Relaxed point defects in CsNaF2 (Pnma)

Each is one defect in a periodic cell, named by the atoms that it adds and removes. Nearby atoms may have rearranged, and its site needn't be the most stable one. Unless it was free, the lattice is the bulk crystal's, which may come from another functional.

One interstitial H atom (Cs16F32HNa16, charge +1), loosely relaxed in r2SCAN+rVV10:
65
Lattice="6.3365 -8.2732 0 6.3365 8.2732 0 0 0 11.278" pbc="T T T"
F 5.265 -1.032 0.424
F 5.349 -5.145 0.534
F 11.673 -1.058 0.522
F 5.259 2.905 0.84
Na 5.826 -7.249 1.233
Na 5.774 -3.039 1.233
Na 6.162 0.77 1.167
Na 5.825 5.181 1.293
Cs 8.434 -5.018 1.436
Cs 8.875 -1.067 1.533
Cs 2.4 -1.029 1.49
H 4.709 2.264 1.616
Cs 8.838 3.133 1.561
F 4.248 1.456 2.292
F 4.096 -3.012 2.703
F 10.46 1.021 2.703
F 4.087 5.05 2.681
F 0.991 1.063 2.9
F 7.292 5.204 2.936
F 7.225 -3.007 2.954
F 7.294 1.026 2.968
Cs 5.565 -5.142 4.132
Cs 5.616 7.253 4.136
Cs 5.605 -1.01 4.167
Cs 5.724 3.185 4.253
Na 9.001 -3.104 4.404
Na 2.678 -3.048 4.412
Na 9.025 1.021 4.415
Na 2.628 1.125 4.407
F 2.177 -0.959 5.109
F 8.552 3.125 5.093
F 8.437 -5.141 5.178
F 8.488 -1.04 5.153
F 4.226 1.081 6.002
F 4.177 -3.056 6.12
F 10.535 1.025 6.117
F 4.215 5.159 6.105
Na 10.018 3.114 6.838
Na 3.65 -0.985 6.86
Na 10.013 -1.046 6.861
Na 3.663 3.106 6.881
Cs 7.052 -3.096 7.138
Cs 7.097 1.025 7.146
Cs 7.035 -7.232 7.165
Cs 7.081 5.194 7.163
F 5.376 -5.157 8.315
F 11.721 -1.061 8.346
F 5.369 -0.981 8.319
F 5.384 3.087 8.391
F 8.589 3.114 8.53
F 8.557 -5.165 8.589
F 2.215 -1.034 8.59
F 8.578 -1.049 8.566
Cs 3.904 -3.097 9.731
Cs 10.212 -3.087 9.747
Cs 10.256 1.036 9.743
Cs 3.843 1.019 9.773
Na 6.789 -5.165 9.999
Na 6.837 -1.042 9.977
Na 6.925 3.072 9.965
Na 6.811 7.207 10.046
F 7.401 1.038 10.719
F 7.303 -3.074 10.773
F 0.969 1.029 10.772
F 7.248 5.085 10.826

One interstitial H atom (Cs16F32HNa16, charge -1), relaxed in r2SCAN+rVV10:
65
Lattice="6.3365 -8.2732 0 6.3365 8.2732 0 0 0 11.278" pbc="T T T"
F 5.312 -5.162 0.475
F 5.311 3.089 0.472
F 11.784 -1.036 0.558
Na 5.882 -7.195 1.251
Na 5.88 -3.063 1.275
Na 5.849 0.962 1.252
Na 5.881 5.123 1.253
H 6.358 -1.051 1.508
Cs 2.479 3.069 1.483
Cs 8.81 3.12 1.487
Cs 2.462 -1.039 1.6
Cs 8.952 -1.037 1.676
F 4.143 -3.155 2.78
F 4.137 1.073 2.784
F 10.533 1.117 2.761
F 4.198 5.079 2.762
F 7.373 -3.284 3.023
F 0.962 1.077 2.98
F 7.364 1.198 3.015
F 7.296 5.121 2.984
Cs 5.733 -1.038 4.136
Cs 5.661 7.236 4.135
Cs 5.648 -5.147 4.214
Cs 5.653 3.066 4.21
Na 9.061 -3.161 4.443
Na 2.691 -3.127 4.443
Na 2.69 1.051 4.449
Na 9.054 1.076 4.441
F 8.606 -1.042 5.122
F 8.501 -5.183 5.242
F 2.161 -1.036 5.15
F 8.502 3.104 5.238
F 10.564 1.01 6.141
F 4.228 5.191 6.141
F 4.156 -3.136 6.19
F 4.154 1.065 6.198
Na 3.692 -1.037 6.854
Na 10.028 -1.035 6.908
Na 3.672 3.148 6.906
Na 10.008 3.058 6.906
Cs 7.083 5.178 7.148
Cs 7.077 -7.246 7.154
Cs 7.049 -3.063 7.17
Cs 7.053 0.998 7.181
F 5.408 -5.252 8.319
F 5.423 -1.039 8.268
F 5.412 3.193 8.32
F 11.74 -1.034 8.396
F 8.509 -5.072 8.541
F 2.191 -1.038 8.5
F 8.519 3.022 8.549
F 8.564 -1.037 8.592
Cs 3.851 -3.171 9.637
Cs 3.836 1.123 9.601
Cs 10.207 -3.068 9.819
Cs 10.208 1.003 9.815
Na 6.811 -5.152 10.039
Na 6.819 3.091 10.042
Na 6.908 7.237 10.071
Na 6.65 -1.033 10.247
F 7.352 -3.132 10.755
F 0.998 1.062 10.765
F 7.354 1.062 10.752
F 7.347 5.145 10.78
F 4.528 -0.999 11.092

One interstitial H atom (Cs16F32HNa16, atomic moments summing to 0.6 μB), loosely relaxed in r2SCAN+rVV10:
65
Lattice="6.3365 -8.2732 0 6.3365 8.2732 0 0 0 11.278" pbc="T T T"
F 5.019 -1.015 0.189
F 5.31 -5.206 0.469
F 11.714 -1.04 0.534
F 5.309 3.129 0.467
Na 5.863 -7.236 1.259
Na 5.846 -3.206 1.265
Na 5.844 1.123 1.258
Na 5.863 5.157 1.261
H 6.118 -1.042 1.428
Cs 2.417 -1.039 1.546
Cs 2.473 3.09 1.505
Cs 8.808 3.113 1.508
Cs 8.933 -1.043 1.595
F 4.145 -3.096 2.721
F 4.142 1.024 2.723
F 10.49 1.06 2.74
F 4.153 5.137 2.743
F 7.308 -3.158 2.962
F 0.96 1.051 2.965
F 7.309 1.079 2.959
F 7.296 5.149 2.968
Cs 5.638 7.234 4.147
Cs 5.63 -5.174 4.202
Cs 5.656 -1.039 4.205
Cs 5.633 3.106 4.201
Na 2.693 -3.115 4.419
Na 9.021 -3.131 4.424
Na 2.691 1.041 4.422
Na 9.026 1.053 4.423
F 2.176 -1.036 5.147
F 8.535 -1.037 5.139
F 8.499 -5.18 5.198
F 8.504 3.102 5.192
F 10.546 1.021 6.133
F 4.206 5.178 6.132
F 4.184 -3.108 6.151
F 4.184 1.038 6.153
Na 3.667 -1.035 6.884
Na 10.014 -1.037 6.893
Na 3.681 3.115 6.893
Na 10.018 3.089 6.893
Cs 7.075 -7.238 7.169
Cs 7.073 -3.112 7.16
Cs 7.075 1.044 7.161
Cs 7.076 5.167 7.163
F 5.405 -5.195 8.346
F 5.409 -1.034 8.307
F 5.405 3.129 8.347
F 11.738 -1.038 8.372
F 8.555 -5.133 8.577
F 2.215 -1.037 8.572
F 8.561 -1.035 8.583
F 8.557 3.071 8.576
Cs 3.883 -3.122 9.731
Cs 3.876 1.054 9.719
Cs 10.232 -3.092 9.79
Cs 10.233 1.023 9.789
Na 6.842 -5.166 10.045
Na 6.829 -1.031 10.029
Na 6.844 3.098 10.043
Na 6.856 7.237 10.066
F 7.326 -3.086 10.821
F 1.028 1.041 10.805
F 7.336 1.024 10.819
F 7.374 5.161 10.813
